Relaxed structures from a DFT study of gaseous MoCp2Cl2; name: dichlorobis(cyclopentadienyl)molybdenum

They can include metastable forms and fragments. An ion may have rearranged or come apart. Learned potentials proposed many of the starting structures.

The neutral form of MoCp2Cl2 (10 C, 2 Cl, 10 H and 1 Mo atoms, singlet), relaxed in ωB97X-D3(BJ):
23
pbc="F F F"
Mo 0.076 -0.388 -0.177
C -0.297 0.458 -2.368
C 1.088 0.356 -2.129
C 1.433 1.192 -1.019
C 0.218 1.811 -0.595
C -0.866 1.317 -1.399
H -0.851 -0.125 -3.099
H 1.769 -0.303 -2.66
H 2.434 1.363 -0.631
H 0.141 2.586 0.16
H -1.916 1.592 -1.322
C 0.724 -0.153 1.977
C -0.454 0.628 1.738
C -1.539 -0.249 1.413
C -1.039 -1.575 1.536
C 0.327 -1.518 1.871
H 1.71 0.207 2.261
H -0.535 1.703 1.86
H -2.567 0.03 1.189
H -1.592 -2.483 1.312
H 0.989 -2.376 1.943
Cl 1.921 -1.945 -0.529
Cl -1.174 -2.127 -1.332

The cation of MoCp2Cl2 (10 C, 2 Cl, 10 H and 1 Mo atoms, charge +1, doublet), relaxed in ωB97X-D3(BJ):
23
pbc="F F F"
Mo 0.273 -0.418 -0.141
C -0.598 0.442 -2.114
C 0.807 0.243 -2.288
C 1.493 1.142 -1.43
C 0.531 1.835 -0.664
C -0.77 1.417 -1.108
H -1.387 -0.099 -2.633
H 1.272 -0.481 -2.956
H 2.573 1.222 -1.322
H 0.746 2.591 0.09
H -1.722 1.801 -0.746
C 0.481 -0.219 2.154
C -0.605 0.59 1.75
C -1.618 -0.264 1.199
C -1.171 -1.599 1.321
C 0.14 -1.576 1.86
H 1.423 0.124 2.58
H -0.67 1.672 1.854
H -2.587 0.048 0.809
H -1.704 -2.484 0.98
H 0.782 -2.443 2.01
Cl 2.494 -1.135 0.087
Cl -0.184 -2.411 -1.29

The anion of MoCp2Cl2 (10 C, 2 Cl, 10 H and 1 Mo atoms, charge -1, doublet), relaxed in ωB97X-D3(BJ):
23
pbc="F F F"
Mo 0.597 -0.246 0.007
C -0.011 -0.309 -2.191
C 1.307 0.217 -2.116
C 1.281 1.463 -1.409
C -0.054 1.708 -1.019
C -0.853 0.621 -1.496
H -0.323 -1.21 -2.716
H 2.207 -0.276 -2.481
H 2.152 2.065 -1.154
H -0.46 2.546 -0.453
H -1.932 0.59 -1.353
C 0.484 -0.374 2.323
C -0.668 0.294 1.851
C -1.389 -0.62 1.019
C -0.685 -1.868 0.972
C 0.479 -1.696 1.769
H 1.279 0.055 2.931
H -0.993 1.316 2.041
H -2.341 -0.355 0.559
H -1 -2.781 0.47
H 1.277 -2.427 1.891
Cl 2.952 -0.854 0.209
Cl -3.307 2.142 0.348
